Relaxed structures: P4/nmm LaOF(100) on Fd-3m Ge(110)

1 cell of LaOF(100) on 1 of Ge(110), with [010] along [1-10]; the film is strained by −1.4% and −2.4% in the plane and +1.9% along its normal. The learned potential PET-MAD placed the film on the substrate, for up to three pairs of terminations. DFT then relaxed up to 6 Å on each side of the interface, with the rest of the substrate held and the rest of the film rigid, and the same atoms of each slab alone.

The interface (9 F, 22 Ge, 2 H, 9 La and 9 O atoms), relaxed in r2SCAN+rVV10:
51
Lattice="4.0008 0 0 0 5.658 0 0 0 53.76" pbc="T T F"
H 0.011 1.942 6.965
H 2.002 5.136 6.962
Ge 0.004 2.852 8.207
Ge 2.004 4.229 8.207
Ge 2.004 0.001 10.179
Ge 0.004 1.418 10.178
Ge 0.002 2.829 12.181
Ge 2.003 4.246 12.181
Ge 2 0 14.182
Ge 0 1.415 14.182
Ge 0 2.829 16.182
Ge 2 4.244 16.182
Ge 2 0 18.183
Ge 0 1.415 18.183
Ge 0 2.829 20.183
Ge 2 4.244 20.183
Ge 2 0 22.183
Ge 0 1.415 22.183
Ge 4 2.821 24.211
Ge 2 4.234 24.162
Ge 1.999 5.639 26.148
Ge 4 1.39 26.227
Ge 4 3.058 28.083
Ge 2 4.416 28.247
O 4 2.413 29.889
La 2 1.14 30.212
F 4 5.563 30.812
O 2 2.336 32.196
La 4 3.636 32.245
F 2 5.151 32.431
La 2 1.148 34.328
O 4 2.419 34.303
F 4 5.209 34.354
O 2 2.378 36.393
La 4 3.619 36.393
F 1.999 5.236 36.394
La 2 1.174 38.463
O 3.999 2.415 38.462
F 0 5.215 38.461
O 2 2.378 40.53
La 4 3.619 40.53
F 1.999 5.236 40.532
La 1.998 1.165 42.575
O 3.999 2.418 42.606
F 0 5.213 42.604
O 1.999 2.326 44.687
La 3.999 3.602 44.736
F 2 5.217 44.662
La 2 1.134 46.642
F 0.002 5.219 46.633
O 4 2.305 46.726

The strained slab of P4/nmm LaOF(100) alone (9 F, 9 La and 9 O atoms), relaxed in r2SCAN+rVV10:
27
Lattice="4.0008 0 0 0 5.658 0 0 0 30.24" pbc="T T F"
O 4 2.274 6.883
F 4 5.208 6.934
La 1.999 1.122 6.99
La 4 3.597 8.845
O 1.999 2.326 8.911
F 1.999 5.205 8.935
La 1.999 1.145 11.01
O 4 2.403 10.981
F 4 5.202 10.981
O 2 2.372 13.051
La 3.999 3.612 13.051
F 1.999 5.23 13.052
La 1.999 1.168 15.121
O 3.999 2.409 15.12
F 4 5.209 15.119
O 2 2.372 17.188
La 3.999 3.612 17.188
F 1.999 5.23 17.19
La 1.998 1.158 19.233
O 3.998 2.412 19.264
F 0 5.206 19.262
O 1.998 2.319 21.345
F 2 5.21 21.32
La 3.999 3.595 21.394
La 2 1.128 23.3
F 0.002 5.212 23.291
O 3.999 2.298 23.384
